Relaxed surfaces of Hf3C6Zr2Sc4N2HF (R3m)

Miller indices refer to the conventional cell with roughly a = 3.3 Å, c = 74.1 Å. A slab's termination, or an adsorbate's site, needn't be the most stable one. Unless it was free, the lattice is the bulk crystal's, which may come from another functional.

A (0001) slab (6 C, 1 F, 1 H, 3 Hf, 2 N, 4 Sc and 2 Zr atoms), relaxed in r2SCAN with the first 11 atoms held:
19
Lattice="3.2848 0 0 -1.6424 2.8447 0 0 0 38.1593" pbc="T T F"
C 1.642 0.948 12.685
Hf 0 1.896 14.042
C 0 0 15.364
Hf 1.642 0.948 16.714
C 0 1.896 18.038
Hf 0 0 19.393
C 1.642 0.948 20.706
Zr 0 1.896 22.112
C 0 0 23.447
Sc 1.642 0.948 24.765
N 0 1.896 26.179
F 0 0 7.556
Sc 1.642 0.948 8.681
C 0 1.896 9.933
Zr 0 0 11.323
Sc 0 0 27.27
N 1.642 0.948 28.781
Sc 0 1.896 29.821
H 0 0 30.875

A (0 1 -1 20) slab (30 C, 5 F, 5 H, 15 Hf, 10 N, 20 Sc and 10 Zr atoms), relaxed in r2SCAN with the first 25 atoms held:
95
Lattice="3.2848 0 0 0 31.1101 0 0 0 24.9825" pbc="T T F"
Sc 0 23.232 10.64
N 1.642 18.578 10.65
N 1.642 21.776 10.717
F 0 25.054 12.042
Sc 1.642 26.604 12.037
C 0 28.124 12.01
Zr 1.642 29.837 12.131
C 0 0.366 12.196
Hf 1.642 2.02 12.272
C 0 3.646 12.325
Hf 1.642 5.294 12.397
C 0 6.922 12.453
Hf 1.642 8.574 12.526
C 0 10.193 12.575
H 0 22.707 12.63
Zr 1.642 11.886 12.681
C 0 13.522 12.743
Sc 1.642 15.144 12.795
Sc 1.642 18.311 12.837
N 0 16.844 12.905
Sc 1.642 21.497 12.895
N 0 20.042 12.972
F 1.642 23.32 14.297
Sc 0 24.869 14.292
C 1.642 26.389 14.265
C 0 0.643 7.541
H 0 25.75 7.535
F 0 28.725 7.478
Sc 1.642 30.197 7.538
Zr 1.642 2.261 7.661
C 0 3.939 7.693
Hf 1.642 5.525 7.84
C 0 7.162 7.836
Hf 1.642 8.775 7.968
C 0 10.401 7.962
Hf 1.642 12.04 8.088
C 0 13.65 8.082
Zr 1.642 15.352 8.207
C 0 16.977 8.27
Sc 1.642 18.544 8.398
Sc 1.642 24.835 8.374
N 0 20.255 8.502
Sc 1.642 21.661 8.53
N 0 23.386 8.55
F 1.642 26.743 9.576
Sc 0 28.398 9.692
C 1.642 29.893 9.741
Zr 0 0.506 9.87
C 1.642 2.148 9.922
Hf 0 3.78 10.024
C 1.642 5.411 10.064
Hf 0 7.045 10.167
C 1.642 8.672 10.191
Hf 0 10.317 10.297
C 1.642 11.936 10.304
H 1.642 24.462 10.316
Zr 0 13.616 10.437
C 1.642 15.26 10.454
Sc 0 16.839 10.55
Sc 0 19.996 10.648
Zr 0 28.115 14.35
Hf 0 0.288 14.496
C 1.642 29.741 14.466
C 1.642 1.912 14.595
Hf 0 3.555 14.625
C 1.642 5.186 14.729
Hf 0 6.834 14.775
C 1.642 8.45 14.869
Zr 0 10.142 14.935
H 1.642 20.997 14.883
C 1.642 11.773 14.984
Sc 0 13.392 15.018
N 1.642 15.111 15.101
Sc 0 16.563 15.064
N 1.642 18.354 15.246
Sc 0 19.81 15.234
Sc 1.642 23.175 16.444
C 0 24.634 16.491
F 0 21.675 16.566
Zr 1.642 26.385 16.556
C 0 27.988 16.691
Hf 1.642 29.665 16.682
C 0 0.164 16.831
Hf 1.642 1.817 16.815
C 0 3.43 16.959
Hf 1.642 5.087 16.954
C 0 6.669 17.093
Zr 1.642 8.406 17.145
C 0 9.982 17.229
Sc 1.642 11.728 17.228
Sc 1.642 14.829 17.222
N 0 13.377 17.253
N 0 16.557 17.32
Sc 1.642 17.888 17.318
H 0 19.267 17.408
